Relaxed structures from a DFT study of a Si vacancy near the interface of SiO2 on the polar faces of 4H-SiC (model 4)

They can include metastable forms and reference structures, such as a clean host or a free molecule. Learned potentials proposed many of the starting structures, and made any amorphous part.

A periodic cell (C184H16O124Si235, charge +2), relaxed in HSE06:
559
Lattice="10.6704 11.089 0 -11.524 11.089 0 -0.2095 -0.4619 25.8273" pbc="T T T"
C -1.311 20.303 0.482
C -0.884 9.215 0.565
C 0.759 3.332 0.724
C -2.213 4.116 0.663
C -3.926 9.962 0.677
C 7.174 9.955 0.672
C -9.889 11.476 0.722
C 1.219 11.488 0.735
C -1.787 12.218 0.734
C 9.312 12.206 0.732
C -4.816 13.009 0.705
C 6.285 13.004 0.701
C 0.331 14.431 0.73
C -2.64 15.22 0.66
C 2.943 5.535 0.794
C -0.045 6.283 0.777
C -3.056 7.029 0.81
C -6.038 7.739 0.849
C 5.067 7.734 0.839
C -8.921 8.567 0.78
C 2.185 8.567 0.775
C -6.921 10.665 0.767
C 4.187 10.667 0.767
C 3.344 13.664 0.847
C -5.599 15.805 0.827
C 5.495 15.801 0.819
C 2.519 16.623 0.79
C -0.468 17.385 0.782
C -3.472 18.126 0.817
C -7.759 13.658 0.854
Si 8.937 10.438 1.193
Si 0.351 1.617 1.345
Si 1.678 6.795 1.318
Si -1.331 7.525 1.322
Si 0.801 9.75 1.323
Si -2.181 10.46 1.261
Si -5.208 11.241 1.268
Si 5.897 11.24 1.26
Si -3.075 13.467 1.308
Si 8.021 13.457 1.305
Si 1.262 17.879 1.313
Si -1.747 18.642 1.257
Si 0.347 20.832 1.261
Si 2.477 3.819 1.367
Si -0.506 4.574 1.351
Si -3.471 5.3 1.388
Si 4.642 6.004 1.374
Si -4.332 8.242 1.393
Si 6.761 8.239 1.384
Si -8.182 11.923 1.391
Si 2.925 11.931 1.392
Si -0.078 12.704 1.358
Si 2.052 14.906 1.368
Si -0.935 15.669 1.351
Si -3.893 16.396 1.393
Si 4.22 17.092 1.374
Si -7.265 8.976 1.535
Si 3.839 8.973 1.53
Si -6.079 14.145 1.534
Si 5.02 14.144 1.53
C 0.367 1.61 3.235
C -0.493 4.558 3.245
C 1.662 6.795 3.231
C -1.339 7.528 3.229
C 0.794 9.734 3.226
C 9.096 10.287 3.196
C -2.191 10.468 3.188
C -5.187 11.218 3.207
C 5.987 11.194 3.202
C -0.062 12.71 3.247
C 8.07 13.385 3.221
C -3.053 13.456 3.223
C -0.93 15.712 3.248
C 1.246 17.876 3.224
C -1.695 18.866 3.245
C 0.12 20.748 3.231
C 2.489 3.813 3.265
C -3.466 5.275 3.276
C 4.658 6.019 3.275
C -4.34 8.258 3.277
C 6.768 8.256 3.267
C -8.216 11.899 3.281
C 2.95 11.931 3.279
C 2.069 14.904 3.266
C -3.867 16.43 3.281
C 4.231 17.102 3.275
C -7.348 8.992 3.368
C 3.814 8.986 3.362
C 5.064 14.137 3.364
C -6.05 14.151 3.367
C -1.338 20.327 3.361
Si 7.263 9.94 3.844
Si 9.374 12.141 3.835
Si -1.773 12.201 3.846
Si -0.463 17.454 3.844
Si 0.785 3.335 3.874
Si -2.181 4.039 3.879
Si 2.931 5.545 3.87
Si -0.056 6.296 3.854
Si -3.041 7.02 3.879
Si -6.035 7.743 3.922
Si 5.079 7.74 3.921
Si 2.074 8.505 3.891
Si -0.916 9.245 3.856
Si -3.899 9.987 3.856
Si -6.883 10.723 3.906
Si 4.258 10.717 3.899
Si -9.951 11.43 3.863
Si 1.223 11.46 3.873
Si -4.743 12.924 3.895
Si 6.372 12.908 3.893
Si -7.78 13.653 3.917
Si 3.342 13.659 3.919
Si 0.356 14.441 3.875
Si -2.615 15.169 3.885
Si -5.59 15.902 3.92
Si 5.505 15.88 3.92
Si 2.515 16.625 3.872
Si -3.442 18.183 3.872
Si 1.578 19.575 3.884
C -0.057 6.282 5.744
C -0.913 9.245 5.746
C 7.261 9.978 5.745
C 9.336 12.137 5.738
C -1.77 12.197 5.745
C -0.505 17.424 5.739
C 0.786 3.312 5.756
C -2.186 4.035 5.764
C 2.933 5.542 5.755
C -3.046 7.015 5.765
C -6.039 7.759 5.791
C 5.087 7.756 5.791
C 2.077 8.505 5.769
C -3.898 9.985 5.752
C -6.88 10.723 5.782
C 4.249 10.722 5.778
C -9.908 11.411 5.753
C 1.226 11.461 5.758
C -4.742 12.927 5.78
C 6.364 12.918 5.779
C -7.754 13.655 5.787
C 3.353 13.668 5.789
C 0.355 14.43 5.757
C -2.614 15.154 5.768
C -5.585 15.896 5.79
C 5.5 15.886 5.791
C 2.499 16.639 5.755
C -3.425 18.142 5.76
C 1.594 19.612 5.765
Si 2.059 2.093 6.402
Si -0.906 2.815 6.405
Si 1.221 5.048 6.379
Si -1.762 5.777 6.387
Si -4.753 6.523 6.413
Si 3.359 7.267 6.397
Si 0.365 8.01 6.389
Si -2.619 8.748 6.387
Si -5.596 9.489 6.413
Si 5.513 9.48 6.414
Si -8.584 10.23 6.404
Si 2.518 10.231 6.394
Si -0.486 10.968 6.385
Si -3.464 11.697 6.41
Si 7.631 11.699 6.417
Si -6.449 12.439 6.42
Si 4.651 12.442 6.42
Si 1.642 13.191 6.398
Si -1.341 13.914 6.403
Si 6.781 14.649 6.417
Si -4.314 14.651 6.417
Si -7.313 15.397 6.393
Si 3.786 15.397 6.398
Si 0.797 16.148 6.383
Si -2.188 16.869 6.397
Si -5.172 17.62 6.418
Si 2.922 18.354 6.4
Si -0.055 -0.099 6.46
Si 8.46 8.742 6.462
Si -0.049 19.083 6.465
C -0.059 -0.122 8.308
C 2.071 2.096 8.278
C -0.912 2.812 8.301
C -3.888 3.562 8.308
C 1.224 5.041 8.259
C -1.767 5.776 8.274
C -4.763 6.523 8.292
C 6.346 6.525 8.293
C -7.745 7.27 8.278
C 3.365 7.264 8.278
C 0.367 8.008 8.278
C -2.621 8.747 8.276
C 8.482 8.75 8.311
C -5.596 9.488 8.307
C 5.511 9.488 8.306
C -8.585 10.23 8.286
C 2.518 10.231 8.28
C -0.482 10.974 8.275
C -3.467 11.698 8.303
C 7.63 11.698 8.306
C -6.447 12.434 8.308
C 4.65 12.437 8.308
C 1.646 13.197 8.278
C -1.338 13.911 8.302
C -4.312 14.652 8.308
C -7.304 15.389 8.267
C 3.788 15.394 8.271
C 0.791 16.142 8.26
C -2.193 16.87 8.28
C -0.067 19.103 8.313
Si 0.794 3.334 8.921
Si -2.181 4.06 8.938
Si -5.181 4.794 8.914
Si 2.936 5.527 8.881
Si -0.056 6.27 8.885
Si -3.053 7.016 8.89
Si -6.034 7.765 8.923
Si 5.063 7.763 8.925
Si -9.002 8.507 8.915
Si 2.084 8.501 8.893
Si -0.915 9.252 8.894
Si -3.885 9.978 8.94
Si -6.874 10.712 8.946
Si 4.216 10.713 8.943
Si -9.853 11.471 8.912
Si 1.231 11.471 8.891
Si -1.767 12.183 8.942
Si -4.74 12.929 8.946
Si 6.349 12.936 8.949
Si -7.732 13.67 8.898
Si 3.36 13.673 8.899
Si 0.365 14.422 8.919
Si -2.606 15.142 8.942
Si -5.605 15.877 8.913
Si 2.507 16.618 8.885
Si -0.489 17.347 8.906
Si -3.48 18.091 8.912
Si -1.343 20.342 8.943
Si -1.354 1.103 8.962
Si 7.203 9.991 8.961
C 2.94 5.512 10.741
C 2.511 16.603 10.744
C 0.793 3.34 10.81
C -2.172 4.063 10.836
C -5.186 4.785 10.791
C -0.05 6.268 10.752
C -3.06 7.013 10.754
C -6.041 7.765 10.811
C 5.059 7.765 10.812
C -9.014 8.497 10.778
C 2.085 8.496 10.765
C -0.911 9.258 10.767
C -3.886 9.981 10.837
C 7.212 9.983 10.849
C -6.883 10.704 10.846
C 4.216 10.704 10.843
C -9.86 11.482 10.768
C 1.238 11.483 10.756
C -1.775 12.18 10.843
C -4.742 12.933 10.837
C 6.355 12.933 10.84
C -7.732 13.664 10.762
C 3.366 13.665 10.763
C 0.366 14.432 10.81
C -2.6 15.153 10.839
C -5.613 15.875 10.79
C -0.478 17.358 10.765
C -3.485 18.103 10.767
C -1.339 20.348 10.796
C -1.35 1.091 10.854
Si 1.668 6.75 11.347
Si -1.335 7.514 11.32
Si -1.762 18.599 11.341
Si 0.369 1.611 11.417
Si 2.526 3.788 11.413
Si -3.484 5.289 11.413
Si -6.47 6.027 11.394
Si 4.625 6.026 11.394
Si -4.319 8.252 11.429
Si 6.774 8.252 11.438
Si -10.282 9.758 11.373
Si 0.811 9.757 11.353
Si -8.152 11.972 11.438
Si 2.941 11.97 11.432
Si -0.058 12.695 11.409
Si -6.053 14.148 11.443
Si 5.043 14.149 11.445
Si 2.098 14.875 11.414
Si -3.912 16.373 11.419
Si 1.243 17.836 11.358
Si -2.614 2.349 11.498
Si -0.469 4.586 11.496
Si -7.332 8.976 11.49
Si 3.76 8.976 11.484
Si -2.181 10.445 11.52
Si 8.913 10.449 11.541
Si -5.168 11.209 11.482
Si 5.923 11.212 11.489
Si -3.038 13.432 11.492
Si -0.896 15.669 11.504
C -1.342 7.511 13.133
C -1.77 18.599 13.149
C 1.705 6.694 13.184
C -10.242 9.808 13.205
C 0.854 9.807 13.19
C 1.278 17.782 13.192
C 0.353 1.614 13.267
C 2.644 3.662 13.309
C -3.523 5.275 13.29
C -6.492 6.029 13.259
C 4.604 6.03 13.259
C -4.314 8.244 13.314
C 6.782 8.244 13.32
C -8.116 12.129 13.348
C 2.98 12.127 13.346
C -0.074 12.702 13.261
C 2.217 14.749 13.31
C -3.952 16.363 13.293
C -2.629 2.36 13.413
C -5.172 11.211 13.376
C 5.924 11.212 13.381
C -3.057 13.447 13.408
C -6.215 14.1 13.355
C 4.882 14.1 13.357
C -0.439 4.612 13.492
C -7.36 8.976 13.455
C 3.736 8.976 13.451
C -2.173 10.412 13.539
C -0.866 15.699 13.498
C 8.924 10.414 13.551
Si -2.991 7.014 13.813
C -7.742 13.667 13.77
C 3.355 13.664 13.77
Si -3.422 18.101 13.821
Si -5.277 4.774 13.886
Si 2.937 5.459 13.869
Si 0.008 6.483 13.922
Si -6.003 7.706 13.925
Si 5.089 7.707 13.927
Si 1.904 8.426 13.915
Si -0.74 9.105 13.927
Si -9.848 11.518 13.869
Si 1.246 11.513 13.862
Si -5.707 15.863 13.888
Si 2.514 16.544 13.87
Si -0.417 17.568 13.932
Si 1.481 19.514 13.924
Si -1.166 20.193 13.942
Si -1.312 1.111 14.005
Si 0.868 3.288 13.957
Si -2.225 4.118 14.016
Si -6.904 10.758 13.97
Si 4.189 10.756 13.97
Si -1.739 12.196 13.996
Si -4.791 12.951 14.006
Si 6.306 12.953 14.01
Si 0.441 14.37 13.959
Si -2.655 15.201 14.017
Si -3.959 9.937 14.06
Si 7.135 9.937 14.068
H -7.759 13.682 14.862
H 3.336 13.679 14.861
C 0.388 8.015 15.131
C -0.035 19.101 15.141
O -2.653 6.977 15.42
O -3.087 18.062 15.427
O -5.44 4.896 15.511
O 2.808 5.43 15.498
O -5.728 7.496 15.535
O 5.365 7.495 15.537
O -10.022 11.543 15.512
O 1.07 11.535 15.505
O -5.873 15.985 15.512
O 2.391 16.511 15.497
O -1.034 1.215 15.631
O 0.888 3.023 15.597
O -2.482 4.356 15.636
O -6.854 10.672 15.608
O 4.242 10.667 15.609
O -1.465 12.298 15.623
O -4.604 13.009 15.633
O 6.497 13.011 15.636
O 0.461 14.103 15.597
O -2.919 15.438 15.635
O -4.347 9.856 15.681
O 6.749 9.855 15.688
Si 0.476 1.545 16.171
H 0.392 8.072 16.212
Si 0.043 12.624 16.168
H -0.029 19.159 16.222
Si -2.638 5.749 16.482
Si -5.489 6.2 16.494
Si 5.602 6.198 16.496
Si -3.074 16.828 16.483
Si -5.659 10.208 16.609
Si 5.436 10.208 16.613
Si 2.889 5.488 17.108
Si 2.47 16.575 17.107
Si -4.813 12.933 17.231
Si 6.288 12.933 17.234
O -4.054 6.022 17.277
O -4.487 17.104 17.28
O -1.316 5.745 17.395
O -1.746 16.822 17.387
O 1.438 6.092 17.526
O -6.795 6.259 17.454
O 4.296 6.258 17.456
O 1.015 17.179 17.512
O -5.279 11.439 17.567
O 5.817 11.441 17.567
O -6.02 13.942 17.567
O 5.082 13.944 17.571
O 0.577 1.466 17.756
O -6.249 9.197 17.752
O 4.851 9.198 17.76
O 0.135 12.541 17.754
O 3.188 4.105 17.892
O 2.767 15.196 17.896
Si -0.027 6.212 18.229
O -3.529 13.117 18.213
O 7.573 13.112 18.215
Si -0.452 17.291 18.211
O -0.779 18.849 18.534
O -0.352 7.768 18.559
Si -7.065 14.515 18.647
Si 4.039 14.519 18.651
O -0.603 10.384 19.135
O -1.02 21.472 19.109
Si 0.241 0.875 19.215
Si -0.197 11.965 19.221
Si -6.526 9.611 19.308
Si 4.552 9.625 19.309
O -7.59 10.818 19.488
O 3.478 10.825 19.454
O -7.778 13.371 19.486
O 3.322 13.379 19.495
O -0.383 16.325 19.528
O 0.038 5.252 19.551
Si -0.029 8.953 19.608
Si -0.45 20.037 19.576
O -9.522 8.988 19.727
O -6.134 15.394 19.666
O 4.972 15.396 19.668
O -0.985 1.768 19.798
O 1.57 9.004 19.757
O -1.425 12.857 19.802
Si -3.042 13.052 19.773
Si 8.068 13.053 19.773
O -5.144 9.968 20.006
O 5.915 10.02 20.024
O -9.941 12.023 20.121
O 1.147 12.043 20.122
O 2.241 6.467 20.242
O -7.079 8.348 20.166
O 4.011 8.366 20.181
Si -8.323 12.06 20.2
Si 2.765 12.065 20.193
O 1.82 17.539 20.223
O -3.178 3.367 20.387
O -3.612 14.46 20.385
Si -8.577 8.007 20.593
Si 2.516 8.021 20.62
O -3.595 11.846 20.721
O 7.53 11.842 20.725
Si 0.648 16.531 20.736
Si 1.069 5.461 20.76
Si -5.09 14.977 20.844
Si 6.015 14.978 20.847
O 8.216 9.254 20.903
O -2.849 9.286 20.96
O -0.971 19.574 21.041
O -0.535 8.487 21.076
Si -4.049 10.341 21.087
Si 7.049 10.344 21.076
O 1.785 4.161 21.414
O 1.358 15.234 21.402
O -5.724 13.696 21.594
O 5.377 13.697 21.595
O -2.528 6.759 21.745
O -2.957 17.833 21.726
Si -1.946 8.266 21.804
O -7.889 12.192 21.77
O 3.218 12.176 21.759
Si -2.388 19.345 21.752
O -4.548 5.14 21.865
O -4.983 16.227 21.866
O 0.379 6.184 22.035
O -0.051 17.26 22.002
O -8.964 8.203 22.173
O 2.139 8.212 22.202
Si -6.957 13.273 22.518
Si 4.142 13.26 22.511
O -4.573 10.066 22.606
O 6.564 10.067 22.608
Si -4.045 17.193 22.742
Si -3.618 6.108 22.751
Si 2.436 4.38 22.898
O -7.736 14.626 22.942
O 3.352 14.606 22.94
Si 2.004 15.453 22.888
Si 1.378 7.027 23.019
Si 0.951 18.1 22.981
O 2.593 5.956 23.308
O 2.165 17.035 23.284
O -4.472 7.376 23.388
O 6.637 7.378 23.382
O -1.897 8.571 23.411
O -2.328 19.675 23.356
Si -4.86 8.943 23.739
Si 6.254 8.945 23.732
O -2.883 5.176 23.905
O -6.33 12.667 23.897
O 4.772 12.655 23.89
O -3.306 16.272 23.904
O -6.466 9.023 23.985
O 4.654 9.044 23.985
O 0.968 1.431 24.136
O -0.977 3.278 24.114
O 1.492 3.913 24.1
O -11.092 10.064 24.054
O -0.012 10.064 24.101
O 0.55 12.522 24.142
O -3.869 13.642 24.076
O 7.231 13.636 24.077
O -1.404 14.367 24.117
O 1.054 15.008 24.094
O -0.089 18.553 24.143
O 0.343 7.475 24.184
O -8.544 10.763 24.174
O 2.547 10.754 24.178
Si -1.134 19.771 24.442
Si -0.715 8.681 24.519
Si -2.452 3.741 24.589
Si -2.879 14.833 24.587
Si 0.469 2.858 24.7
Si -10.048 11.1 24.681
Si 1.046 11.099 24.704
Si 0.042 13.944 24.704
Si -7.631 9.634 24.901
Si 3.47 9.632 24.899
Si -5.257 13.376 24.875
Si 5.839 13.373 24.869
O 7.057 9.444 25.063
O -4.074 9.458 25.066
O 2.462 8.34 25.238
O -8.674 8.363 25.242
O 5.315 14.925 25.249
O -5.771 14.934 25.257
H 2.766 5.083 25.531
H -0.255 5.812 25.51
H -3.307 6.56 25.547
H -1.987 11.77 25.462
H 9.111 11.756 25.459
H 2.341 16.167 25.527
H -0.681 16.925 25.513
H -6.313 7.293 25.584
H 4.794 7.284 25.575
H -7.894 13.198 25.589
H 3.204 13.212 25.581
H -3.707 17.652 25.55
